Relaxed surfaces of MgZr6N (P-1)

Miller indices refer to the conventional cell with roughly a = 5.3 Å, b = 5.8 Å, c = 5.9 Å, alpha = 98.7°, beta = 112.1°, gamma = 90.3°. A slab's termination, or an adsorbate's site, needn't be the most stable one. Unless it was free, the lattice is the bulk crystal's, which may come from another functional.

A (12-1) slab (5 Mg, 5 N and 30 Zr atoms), relaxed in r2SCAN:
40
Lattice="6.2364 0 0 -0.4098 10.5112 0 0 0 25.833" pbc="T T F"
Mg 5.092 7.688 7.562
Zr 0.924 3.468 7.735
N 5.221 2.427 7.775
Zr 4.211 4.394 7.856
Zr 6.087 0.459 8.022
Zr 1.596 6.278 8.14
Zr 2.494 9.426 8.148
Zr 3.221 1.605 8.169
Zr 5.472 2.552 10.194
Zr 3.525 7.324 10.181
Zr 0.518 8.303 10.205
Zr 2.472 4.161 10.348
Zr 5.805 5.307 10.293
N 1.576 6.276 10.332
Mg 1.658 0.85 10.513
Zr 4.149 10.298 10.694
Zr 1.534 6.347 12.52
Zr 2.1 9.213 12.787
Zr 3.437 1.809 12.945
Mg 4.239 4.971 12.916
Zr 5.041 8.134 12.888
N 4.034 10.227 12.916
Zr 0.141 0.73 13.046
Zr 0.707 3.596 13.313
Zr 3.919 10.156 15.139
Mg 0.582 9.093 15.32
N 0.665 3.666 15.5
Zr 2.672 4.635 15.54
Zr 6.005 5.781 15.485
Zr 1.722 1.64 15.628
Zr 3.005 7.39 15.639
Zr 4.952 2.619 15.652
Zr 5.983 0.516 17.685
Zr 0.645 3.665 17.693
Zr 5.256 8.338 17.664
Zr 2.39 9.484 17.81
Zr 4.267 5.549 17.977
Zr 1.317 6.475 18.098
N 3.256 7.515 18.058
Mg 3.385 2.254 18.271

A (-112) slab (5 Mg, 5 N and 30 Zr atoms), relaxed in r2SCAN:
40
Lattice="7.9186 0 0 -3.0132 8.6041 0 0 0 25.156" pbc="T T F"
Zr 5.798 2.063 7.275
Zr 0.408 3.458 7.533
N 6.182 4.149 7.523
Mg 0.159 0.123 7.813
Zr 4.057 4.531 7.826
Zr -1.067 6.169 7.791
Zr 1.919 7.46 7.898
Zr 3.103 1.41 8.136
Zr 1.451 5.119 9.744
Zr 6.445 4.145 9.947
Zr 4.209 6.646 9.921
N 2.038 7.258 10.062
Zr -0.205 7.774 10.129
Zr 5.514 0.836 10.202
Zr 0.629 1.912 10.304
Mg 3.603 3.253 10.556
Zr 2.08 7.119 12.241
Zr 5.03 8.239 12.411
Zr 2.849 1.139 12.495
N 0.686 1.765 12.578
Mg -0.821 6.067 12.578
Zr 6.442 2.39 12.661
Zr 1.247 3.894 12.745
Zr 4.197 5.015 12.915
Mg 5.688 0.276 14.6
Zr 0.743 1.617 14.852
Zr 3.776 2.693 14.954
Zr -1.436 4.36 15.027
N 4.24 4.875 15.094
Zr 2.068 5.487 15.235
Zr -0.167 7.988 15.209
Zr 4.827 7.014 15.412
Zr 6.187 2.119 17.02
Mg 1.213 3.407 17.343
Zr 4.358 4.673 17.258
Zr 2.22 7.602 17.33
Zr -0.574 5.965 17.365
Zr 0.964 0.071 17.623
N 0.095 7.984 17.633
Zr 3.493 1.466 17.881

A (010) slab (3 Mg, 3 N and 18 Zr atoms), relaxed in r2SCAN with the first 10 atoms held:
24
Lattice="5.2741 0 0 2.2988 5.4808 0 0 0 31.3139" pbc="T T F"
Zr 4.91 3.79 12.248
Mg 5.329 0.933 13.283
Zr 2.771 3.557 14.317
Zr 2.619 0.332 15.024
Zr 5.522 2.812 15.584
N 3.868 4.14 16.174
Zr 7.488 5.468 16.764
Zr 2.818 2.467 17.324
Zr 4.965 4.723 18.031
Mg 5.383 1.866 19.066
Mg 5.184 0.194 7.56
Zr 2.824 2.596 8.581
Zr 4.837 4.933 9.287
Zr 5.551 1.894 9.868
N 3.847 3.211 10.371
Zr 2.141 4.516 10.912
Zr 2.788 1.552 11.564
Zr 2.76 4.526 20.082
Zr 2.671 1.252 20.856
Zr 5.544 3.662 21.356
N 3.86 5.037 21.947
Zr 5.253 0.956 22.688
Zr 2.847 3.309 22.993
Zr 4.971 5.427 23.726

A (031) slab (6 Mg, 6 N and 36 Zr atoms), relaxed in r2SCAN with the first 23 atoms held:
48
Lattice="5.2741 0 0 1.6765 18.3125 0 0 0 25.4137" pbc="T T F"
Zr 1.989 13.007 10.949
Zr 5.522 5.221 10.962
Zr 5.117 10.643 10.991
N 3.868 6.667 11.102
Mg 4.706 15.823 11.102
Zr 2.619 2.691 11.213
Zr 2.214 8.113 11.243
Zr 0.472 0.328 11.255
Zr 3.223 0.021 12.692
Zr 2.818 5.443 12.721
Zr 4.965 7.806 12.68
N 1.569 1.467 12.833
Mg 2.408 10.623 12.833
Zr 1.997 15.803 12.944
Zr 5.189 2.913 12.973
Zr 5.124 13.44 12.986
Zr 2.666 2.606 14.411
Zr 2.601 13.133 14.423
Zr 0.52 0.242 14.452
Mg 5.383 5.423 14.564
N 6.221 14.579 14.564
Zr 4.972 10.603 14.675
Zr 4.567 16.025 14.704
Mg 2.215 8.104 7.622
Zr 4.709 15.792 7.557
Zr 1.789 18.152 7.611
Zr 5.162 10.767 7.848
Zr 1.955 13.131 7.873
N 3.349 17.147 8.281
Mg 5.279 2.651 9.26
Zr 2.612 10.437 9.264
Zr 3.083 0.014 9.417
N 6.17 11.878 9.362
Zr 4.517 13.389 9.435
Zr 1.967 15.753 9.426
Zr 4.864 7.966 9.511
Zr 2.828 5.542 9.58
Zr 2.743 8.201 14.71
Zr 5.442 2.881 16.135
Zr 2.786 5.501 16.089
Zr 5.158 13.274 16.103
Zr 1.995 15.665 16.086
N 3.852 9.396 16.219
Zr 5.469 7.812 16.326
Mg 3.112 0.32 16.382
Zr 2.249 10.95 16.49
Zr 2.836 8.208 17.764
Zr 4.909 10.399 17.796

A (111) slab (10 Mg, 10 N and 60 Zr atoms), relaxed in r2SCAN:
80
Lattice="8.9507 0 0 -2.8859 14.4723 0 0 0 27.9046" pbc="T T F"
N 5.144 13.584 8.175
Zr 6.326 2.57 8.46
Zr 0.366 9.695 8.482
Zr 0.175 0.787 8.743
Mg 3.335 1.55 8.821
Mg 6.238 8.791 8.805
Zr 6.31 5.52 8.907
Zr 3.105 7.974 8.868
Zr 6.258 12.044 8.866
Zr 0.423 12.703 8.882
Zr 0.028 3.882 9.038
Zr 3.261 4.778 9.03
Zr 2.99 10.97 9.006
Zr 3.364 14.108 9.066
Zr 0.249 6.894 9.292
N 6.996 3.757 10.106
N 1.047 10.948 10.111
Zr 4.65 6.716 11.144
Zr -1.175 13.965 11.088
Zr 7.689 1.929 11.203
Zr 5.026 3.741 11.175
Zr -0.882 11.002 11.215
Zr 1.825 2.677 11.319
Zr 1.728 9.142 11.268
Zr 4.795 9.886 11.329
Zr 7.877 5.195 11.534
Mg 1.869 5.845 11.515
Zr 1.973 12.411 11.506
Mg 4.919 13.131 11.481
Zr 4.446 0.858 11.602
Zr -1.535 8.109 11.556
N 2.51 0.862 12.633
N 5.502 8.113 12.642
Zr 0.584 0.863 13.695
Zr 3.597 8.127 13.747
Zr 0.316 3.795 13.869
Zr 6.226 6.353 13.9
Zr 3.327 11.028 13.879
Zr 0.338 13.575 13.915
Zr 3.314 2.344 14.036
Mg 6.29 3.07 13.952
Zr 0.406 7.037 13.99
Zr 6.368 9.584 14.025
Mg 0.372 10.306 13.952
Zr 3.469 14.259 14.004
Zr 3.046 5.276 14.209
Zr 6.097 12.485 14.157
N 1.12 5.278 15.271
N 4.192 12.499 15.263
Zr -0.816 5.281 16.303
Zr 2.279 12.502 16.348
Mg 1.761 0.294 16.39
Zr 4.704 0.944 16.371
Mg 4.776 7.481 16.423
Zr -1.229 8.201 16.399
Zr 1.805 3.463 16.586
Zr 4.899 10.725 16.576
Zr -0.984 11.47 16.637
Zr 7.555 2.398 16.729
Zr 4.891 4.211 16.701
Zr 1.626 9.61 16.689
Zr 1.919 6.647 16.817
Zr 5.044 13.896 16.76
N 5.585 2.383 17.798
N -0.303 9.664 17.794
Zr 0.495 13.718 18.613
Zr 6.331 6.504 18.839
Zr 0.369 1.361 18.875
Zr 3.602 2.257 18.867
Zr 6.705 9.642 18.899
Zr 6.271 0.62 18.997
Zr 0.321 7.908 19.022
Zr 3.437 8.568 19.038
Zr -2.361 12.638 19.037
Mg 0.295 4.589 19.084
Mg 3.457 11.821 19.1
Zr 3.455 5.353 19.162
Zr 6.254 3.57 19.444
Zr 0.379 10.917 19.422
N 4.551 7.028 19.73

A (001) slab (6 Mg, 6 N and 36 Zr atoms), relaxed in r2SCAN:
48
Lattice="5.8579 0 0 -0.0979 10.5478 0 0 0 31.2327" pbc="T T F"
Mg 5.786 0.149 7.777
Zr 1.674 3.011 8.401
Zr 1.301 7.815 8.704
Zr 3.626 5.327 8.859
Zr 2.859 0.162 9.014
Zr 4.485 2.578 9.825
Zr 4.258 7.87 10.044
N 2.585 3.926 10.158
Zr 0.57 5.06 10.314
N 2.309 8.962 10.254
Zr 0.334 10.078 10.616
Zr 1.733 2.201 11.278
Zr 1.563 7.42 11.649
Zr 3.428 4.858 11.967
Zr 3.181 10.135 12.034
Mg 5 2.278 12.851
Mg 4.823 7.627 13.009
Zr 0.724 5.011 13.74
Zr 0.64 10.309 13.818
Zr 2.406 2.449 14.364
Zr 2.294 7.771 14.481
Zr 3.511 5.024 15.293
Zr 3.457 10.25 15.355
N 1.612 0.799 15.616
N 1.563 6.073 15.616
Zr 5.527 1.895 15.878
Zr 5.473 7.121 15.94
Zr 0.832 4.374 16.752
Zr 0.721 9.696 16.869
Zr 2.486 1.837 17.414
Zr 2.402 7.135 17.493
Mg 4.161 4.519 18.223
Mg 3.985 9.868 18.381
Zr 5.803 2.011 19.199
Zr 5.556 7.287 19.266
Zr 1.563 4.725 19.584
Zr 1.393 9.944 19.955
Zr 2.792 2.067 20.617
Zr 2.556 7.086 20.919
N 0.818 3.184 20.979
N 0.541 8.22 21.075
Zr 4.726 4.276 21.189
Zr 4.499 9.568 21.407
Zr 0.365 1.436 22.219
Zr 5.358 6.819 22.373
Zr 1.825 4.331 22.529
Zr 1.452 9.134 22.831
Mg 3.296 1.449 23.455
